Relaxed structures from a DFT study of Ge on Si's site next to O on C's site in SiC (P63mc); 4H polytype

They can include metastable forms, forms that only their symmetry keeps from distorting, and reference structures, such as a clean host or a free molecule. Many lattices were held, and may come from another functional. Learned potentials proposed many of the starting structures, and made any amorphous part.

A supercell with the defect (47 C, 1 Ge, 1 O and 47 Si atoms, charge +2), relaxed in r2SCAN:
96
Lattice="9.2337 5.3311 0 -9.2337 5.3311 0 0 5.3311 10.0772" pbc="T T T"
Si 1.547 2.669 0.01
Si 4.611 2.665 0.005
Si -1.539 2.753 0.049
Si -6.152 5.326 0.005
Si -3.076 5.336 0.005
Si -0.001 5.336 0.005
Si 3.075 5.327 0.005
Si 6.079 5.288 0.049
Si -1.539 7.989 0.01
Si 1.546 7.996 0.005
Si 4.609 8 0.01
Si 0.078 10.618 0.049
C -1.539 2.652 1.891
C 1.541 2.664 1.89
C -6.159 5.331 1.889
C -3.079 5.327 1.89
C 0.001 5.327 1.89
C 3.081 5.332 1.889
C 6.164 5.337 1.89
C -4.615 7.997 1.889
C -1.539 7.995 1.892
C 1.537 7.997 1.89
C 4.615 7.995 1.891
C -0.008 10.668 1.89
Si 0.013 1.782 2.532
Si -4.621 4.441 2.519
Si 1.545 4.441 2.518
Si 4.609 4.436 2.528
Si -1.538 4.45 2.523
Si -6.153 7.106 2.524
Si -3.079 7.106 2.519
Si 0.003 7.106 2.519
Si 3.077 7.106 2.525
Si 6.145 7.113 2.532
Si -1.538 9.764 2.525
Si 1.549 9.767 2.528
C -1.538 4.438 4.414
C 1.55 4.436 4.41
C -6.153 7.106 4.415
C -3.077 7.106 4.414
C 0.001 7.106 4.414
C 3.078 7.106 4.415
C 6.156 7.108 4.416
C -4.612 9.774 4.414
C -1.538 9.783 4.411
C 1.536 9.774 4.415
C 4.608 9.768 4.411
C 0.002 12.439 4.416
Si -3.092 5.323 5.001
Si 0.016 5.322 5
Si 3.083 5.333 5.037
Si -7.69 7.994 5.038
Si -4.619 7.998 5.035
Si -1.538 8.009 5.001
Si 1.542 7.998 5.036
Si 4.613 7.994 5.038
Si 7.695 7.992 5.038
Si -3.08 10.666 5.04
Si 0.003 10.666 5.04
Si 3.074 10.664 5.037
C 0.062 5.294 6.914
C -4.617 7.997 6.927
C 1.538 7.997 6.927
C 4.611 7.991 6.928
C -1.539 8.068 6.916
C 6.094 10.627 6.916
C -6.148 10.66 6.927
C -3.079 10.669 6.928
C 0.001 10.67 6.929
C 3.07 10.66 6.927
C -1.539 13.328 6.929
C 1.544 13.322 6.928
Ge -1.538 6.22 7.356
Si 1.564 6.226 7.548
Si -3.097 8.905 7.55
Si 0.017 8.905 7.55
Si 6.147 8.861 7.55
Si 4.59 11.558 7.548
Si 0.008 14.191 7.549
Si -6.157 8.887 7.554
Si 3.078 8.887 7.555
Si -4.618 11.552 7.553
Si -1.54 11.551 7.556
Si 1.539 11.552 7.553
C 1.514 6.227 9.447
C -3.072 8.861 9.449
C -0.008 8.861 9.449
C 6.173 8.905 9.449
C 4.641 11.558 9.447
C -0.018 14.236 9.449
C -6.156 8.886 9.452
C 3.077 8.886 9.452
C -4.618 11.552 9.45
C -1.54 11.552 9.453
C 1.538 11.552 9.45
O -1.54 6.22 9.596

A supercell with the defect (47 C, 1 Ge, 1 O and 47 Si atoms, charge +2), relaxed in HSE06:
96
Lattice="9.2337 5.3311 0 -9.2337 5.3311 0 0 5.3311 10.0772" pbc="T T T"
Si 1.548 2.669 0.009
Si 4.612 2.665 0.005
Si -1.539 2.751 0.049
Si -6.153 5.327 0.004
Si -3.076 5.336 0.005
Si -0.001 5.335 0.004
Si 3.076 5.327 0.005
Si 6.081 5.29 0.049
Si -1.539 7.988 0.01
Si 1.545 7.996 0.005
Si 4.608 8.001 0.009
Si 0.076 10.619 0.049
C -1.539 2.652 1.891
C 1.541 2.664 1.89
C -6.159 5.332 1.889
C -3.079 5.327 1.89
C 0.001 5.326 1.89
C 3.081 5.332 1.889
C 6.165 5.337 1.89
C -4.615 7.997 1.89
C -1.539 7.995 1.893
C 1.537 7.997 1.89
C 4.615 7.995 1.891
C -0.009 10.668 1.89
Si 0.013 1.783 2.532
Si -4.621 4.441 2.519
Si -1.538 4.45 2.523
Si 1.545 4.441 2.518
Si 4.609 4.436 2.528
Si -6.153 7.106 2.524
Si -3.079 7.105 2.519
Si 0.003 7.105 2.519
Si 3.076 7.106 2.524
Si 6.145 7.114 2.533
Si -1.538 9.764 2.526
Si 1.549 9.767 2.528
C -1.538 4.438 4.415
C 1.551 4.436 4.41
C -6.153 7.106 4.415
C -3.077 7.106 4.415
C 0.001 7.105 4.415
C 3.077 7.106 4.415
C 6.156 7.108 4.417
C -4.611 9.774 4.414
C -1.538 9.783 4.411
C 1.536 9.774 4.415
C 4.608 9.767 4.411
C 0.002 12.439 4.416
Si -3.092 5.323 5.001
Si 0.017 5.322 5.001
Si 3.083 5.332 5.036
Si -7.689 7.993 5.037
Si -4.619 7.998 5.035
Si -1.538 8.01 5.002
Si 1.542 7.997 5.035
Si 4.613 7.993 5.038
Si 7.695 7.992 5.038
Si -3.08 10.666 5.039
Si 0.003 10.666 5.039
Si 3.074 10.664 5.037
C 0.06 5.295 6.916
C -4.617 7.997 6.927
C 1.538 7.997 6.927
C 4.611 7.991 6.928
C -1.539 8.065 6.918
C 6.096 10.628 6.918
C -6.148 10.66 6.927
C -3.079 10.669 6.929
C 0.001 10.67 6.929
C 3.07 10.66 6.927
C -1.539 13.328 6.929
C 1.545 13.322 6.928
Ge -1.539 6.22 7.355
Si 1.565 6.226 7.548
Si -3.097 8.905 7.55
Si 0.017 8.905 7.55
Si 6.147 8.86 7.55
Si 4.59 11.558 7.548
Si 0.008 14.191 7.549
Si -6.157 8.887 7.554
Si 3.078 8.887 7.555
Si -4.618 11.552 7.553
Si -1.54 11.551 7.556
Si 1.539 11.552 7.553
C 1.513 6.227 9.447
C -3.072 8.861 9.449
C -0.008 8.86 9.449
C 6.174 8.906 9.449
C 4.642 11.559 9.447
C -0.019 14.236 9.449
C -6.157 8.887 9.451
C 3.078 8.887 9.452
C -4.618 11.552 9.45
C -1.54 11.552 9.453
C 1.539 11.552 9.45
O -1.54 6.221 9.594

A supercell with the defect (47 C, 1 Ge, 1 O and 47 Si atoms, charge +2), relaxed in PBEsol:
96
Lattice="9.2337 5.3311 0 -9.2337 5.3311 0 0 5.3311 10.0772" pbc="T T T"
Si 1.549 2.67 0.009
Si 4.613 2.666 0.005
Si -1.54 2.752 0.048
Si -6.154 5.327 0.004
Si -3.077 5.334 0.005
Si -0.001 5.334 0.004
Si 3.077 5.327 0.005
Si 6.08 5.289 0.048
Si -1.538 7.987 0.01
Si 1.544 7.997 0.005
Si 4.607 8.001 0.009
Si 0.077 10.618 0.048
C -1.539 2.651 1.892
C 1.542 2.664 1.891
C -6.159 5.332 1.889
C -3.079 5.326 1.891
C 0.002 5.326 1.891
C 3.081 5.332 1.889
C 6.165 5.337 1.891
C -4.614 7.997 1.889
C -1.539 7.994 1.893
C 1.537 7.997 1.89
C 4.614 7.996 1.891
C -0.009 10.668 1.891
Si 0.013 1.783 2.533
Si -4.621 4.441 2.519
Si -1.538 4.449 2.523
Si 1.545 4.441 2.519
Si 4.61 4.436 2.527
Si -6.152 7.107 2.524
Si -3.079 7.105 2.52
Si 0.003 7.105 2.52
Si 3.076 7.107 2.525
Si 6.144 7.114 2.533
Si -1.538 9.763 2.527
Si 1.548 9.767 2.528
C -1.538 4.437 4.415
C 1.551 4.436 4.41
C -6.153 7.106 4.415
C -3.077 7.106 4.415
C 0.002 7.106 4.415
C 3.078 7.106 4.415
C 6.156 7.108 4.417
C -4.611 9.774 4.414
C -1.538 9.783 4.412
C 1.536 9.774 4.414
C 4.608 9.767 4.411
C 0.002 12.44 4.416
Si -3.091 5.324 5.003
Si 0.016 5.322 5.002
Si 3.084 5.333 5.036
Si -7.689 7.994 5.038
Si -4.619 7.998 5.035
Si -1.538 8.008 5.003
Si 1.542 7.998 5.035
Si 4.613 7.994 5.038
Si 7.696 7.992 5.038
Si -3.08 10.666 5.04
Si 0.003 10.666 5.04
Si 3.074 10.664 5.037
C 0.061 5.294 6.915
C -4.618 7.997 6.926
C 1.538 7.997 6.927
C 4.61 7.991 6.928
C -1.54 8.066 6.918
C 6.095 10.627 6.918
C -6.147 10.659 6.926
C -3.079 10.67 6.928
C 0.001 10.671 6.928
C 3.069 10.659 6.926
C -1.539 13.327 6.929
C 1.545 13.321 6.927
Ge -1.538 6.22 7.36
Si 1.565 6.227 7.547
Si -3.098 8.906 7.549
Si 0.018 8.906 7.549
Si 6.146 8.86 7.549
Si 4.589 11.559 7.548
Si 0.008 14.19 7.549
Si -6.158 8.887 7.554
Si 3.078 8.887 7.554
Si -4.618 11.552 7.552
Si -1.54 11.551 7.556
Si 1.538 11.552 7.553
C 1.515 6.228 9.445
C -3.074 8.861 9.448
C -0.006 8.861 9.448
C 6.174 8.904 9.448
C -4.618 11.552 9.45
C 1.538 11.552 9.45
C 4.64 11.56 9.446
C -0.019 14.234 9.448
C -6.157 8.887 9.451
C 3.078 8.887 9.451
C -1.54 11.55 9.453
O -1.54 6.22 9.591

A supercell with the defect (47 C, 1 Ge, 1 O and 47 Si atoms, charge +2), relaxed in RPBE:
96
Lattice="9.2337 5.3311 0 -9.2337 5.3311 0 0 5.3311 10.0772" pbc="T T T"
Si 1.549 2.67 0.009
Si 4.612 2.665 0.005
Si -1.54 2.758 0.05
Si -6.153 5.327 0.004
Si -3.077 5.335 0.005
Si 0 5.335 0.004
Si 3.076 5.327 0.004
Si 6.076 5.286 0.05
Si -1.539 7.987 0.01
Si 1.545 7.996 0.005
Si 4.607 8.001 0.009
Si 0.082 10.616 0.05
C -1.539 2.652 1.893
C 1.542 2.664 1.89
C -6.159 5.332 1.889
C -3.08 5.326 1.891
C 0.002 5.326 1.891
C 3.081 5.332 1.889
C 6.164 5.337 1.892
C -4.614 7.997 1.89
C -1.539 7.994 1.893
C 1.537 7.996 1.89
C 4.614 7.995 1.891
C -0.008 10.668 1.892
Si 0.013 1.783 2.533
Si -4.622 4.441 2.519
Si 1.546 4.441 2.518
Si 4.609 4.436 2.528
Si -1.538 4.45 2.524
Si -6.152 7.106 2.525
Si -3.079 7.105 2.52
Si 0.003 7.105 2.52
Si 3.076 7.107 2.525
Si 6.144 7.114 2.533
Si -1.538 9.763 2.526
Si 1.549 9.767 2.529
C -1.538 4.438 4.415
C 1.552 4.435 4.409
C -6.153 7.106 4.415
C -3.077 7.106 4.415
C 0.002 7.106 4.415
C 3.077 7.106 4.415
C 6.156 7.109 4.417
C -4.611 9.774 4.414
C -1.538 9.784 4.411
C 1.536 9.774 4.415
C 4.607 9.767 4.41
C 0.002 12.44 4.416
Si -3.092 5.323 5.002
Si 0.017 5.322 5.001
Si 3.084 5.333 5.036
Si -7.689 7.993 5.038
Si -4.619 7.998 5.035
Si -1.538 8.01 5.002
Si 1.542 7.998 5.035
Si 4.613 7.993 5.038
Si 7.695 7.992 5.038
Si -3.08 10.666 5.04
Si 0.003 10.667 5.04
Si 3.074 10.664 5.037
C 0.066 5.291 6.913
C -4.617 7.997 6.927
C 1.538 7.997 6.927
C 4.609 7.99 6.928
C -1.54 8.072 6.916
C 6.09 10.624 6.916
C -6.147 10.659 6.926
C -3.079 10.671 6.928
C 0.001 10.672 6.928
C 3.069 10.659 6.927
C -1.539 13.328 6.929
C 1.546 13.321 6.927
Ge -1.538 6.22 7.358
Si 1.566 6.226 7.547
Si -3.098 8.907 7.55
Si 0.018 8.907 7.549
Si 6.146 8.859 7.55
Si 4.588 11.558 7.548
Si 0.009 14.189 7.549
Si -6.157 8.887 7.554
Si 3.077 8.886 7.555
Si -4.618 11.552 7.553
Si -1.54 11.551 7.556
Si 1.538 11.552 7.553
C 1.516 6.228 9.445
C -3.074 8.862 9.448
C -0.006 8.862 9.448
C 6.174 8.903 9.448
C -4.618 11.552 9.45
C 1.538 11.552 9.45
C 4.639 11.56 9.446
C -0.018 14.233 9.448
C -6.157 8.887 9.451
C 3.078 8.887 9.451
C -1.54 11.551 9.453
O -1.54 6.221 9.591
